Relaxed crystal structures

Ti9Ge2N8 (P-3m1), relaxed in r2SCAN:
{"group": "P-3m1", "cell": {"a": 3.002, "c": 25.843}, "sites": [["Ti", "1a", 0, 0, 0], ["Ti", "2d", "2/3", "1/3", 0.0945], ["Ti", "2d", "1/3", "2/3", 0.1884], ["Ti", "2c", 0, 0, 0.2836], ["Ti", "2d", "2/3", "1/3", 0.3755], ["N", "2d", "1/3", "2/3", 0.0473], ["N", "2c", 0, 0, 0.1414], ["N", "2d", "2/3", "1/3", 0.236], ["N", "2d", "1/3", "2/3", 0.3306], ["Ge", "2c", 0, 0, 0.453]]}

Ti6Ge2N9 (P-3m1), relaxed in r2SCAN:
{"group": "P-3m1", "cell": {"a": 3.016, "c": 22.523}, "sites": [["Ti", "2d", "2/3", "1/3", 0.0537], ["Ti", "2c", 0, 0, 0.1623], ["Ti", "2d", "1/3", "2/3", 0.2705], ["N", "1a", 0, 0, 0], ["N", "2d", "1/3", "2/3", 0.1077], ["N", "2d", "2/3", "1/3", 0.216], ["N", "2c", 0, 0, 0.3185], ["N", "2d", "1/3", "2/3", 0.4278], ["Ge", "2c", 0, 0, 0.4011]]}

Ti6Ge2N9 (R-3m), relaxed in r2SCAN:
{"group": "R-3m", "cell": {"a": 3.017, "c": 66.624}, "sites": [["Ti", "6c", 0, 0, 0.3515], ["Ti", "6c", 0, 0, 0.0548], ["Ti", "6c", 0, 0, 0.7581], ["N", "3a", 0, 0, 0], ["N", "6c", 0, 0, 0.7031], ["N", "6c", 0, 0, 0.4063], ["N", "6c", 0, 0, 0.1077], ["N", "6c", 0, 0, 0.8112], ["Ge", "6c", 0, 0, 0.1356]]}

Ti7Ge2N10 (P-3m1), relaxed in r2SCAN:
{"group": "P-3m1", "cell": {"a": 3.015, "c": 24.622}, "sites": [["Ti", "1a", 0, 0, 0], ["Ti", "2d", "1/3", "2/3", 0.0988], ["Ti", "2d", "2/3", "1/3", 0.1976], ["Ti", "2c", 0, 0, 0.297], ["N", "2d", "2/3", "1/3", 0.0494], ["N", "2c", 0, 0, 0.1479], ["N", "2d", "1/3", "2/3", 0.2469], ["N", "2d", "2/3", "1/3", 0.3408], ["N", "2d", "1/3", "2/3", 0.4402], ["Ge", "2d", "2/3", "1/3", 0.4162]]}

Hf7Ge2N10 (P-3m1), relaxed in r2SCAN:
{"group": "P-3m1", "cell": {"a": 3.18, "c": 25.568}, "sites": [["Hf", "1a", 0, 0, 0], ["Hf", "2d", "1/3", "2/3", 0.1027], ["Hf", "2d", "2/3", "1/3", 0.2055], ["Hf", "2c", 0, 0, 0.309], ["N", "2d", "2/3", "1/3", 0.0514], ["N", "2c", 0, 0, 0.1539], ["N", "2d", "1/3", "2/3", 0.2574], ["N", "2d", "2/3", "1/3", 0.3534], ["N", "2d", "1/3", "2/3", 0.4468], ["Ge", "2d", "2/3", "1/3", 0.4267]]}

Ti5Ge2N8 (R-3m), relaxed in r2SCAN:
{"group": "R-3m", "cell": {"a": 3.012, "c": 60.112}, "sites": [["Ti", "3a", 0, 0, 0], ["Ti", "6c", 0, 0, 0.043], ["Ti", "6c", 0, 0, 0.4168], ["N", "6c", 0, 0, 0.3544], ["N", "6c", 0, 0, 0.7294], ["N", "6c", 0, 0, 0.1014], ["N", "6c", 0, 0, 0.8088], ["Ge", "6c", 0, 0, 0.1323]]}

Ti5Ge2N8 (Cmmm), relaxed in r2SCAN:
{"group": "Cmmm", "cell": {"a": 12.036, "b": 5.898, "c": 4.176}, "sites": [["Ti", "2b", 0.5, 0, 0], ["Ti", "8q", 0.1156, 0.2435, 0.5], ["Ge", "4g", 0.243, 0, 0], ["N", "8p", 0.1385, 0.2636, 0], ["N", "2d", 0, 0, 0.5], ["N", "2c", 0.5, 0, 0.5], ["N", "4h", 0.247, 0, 0.5]]}
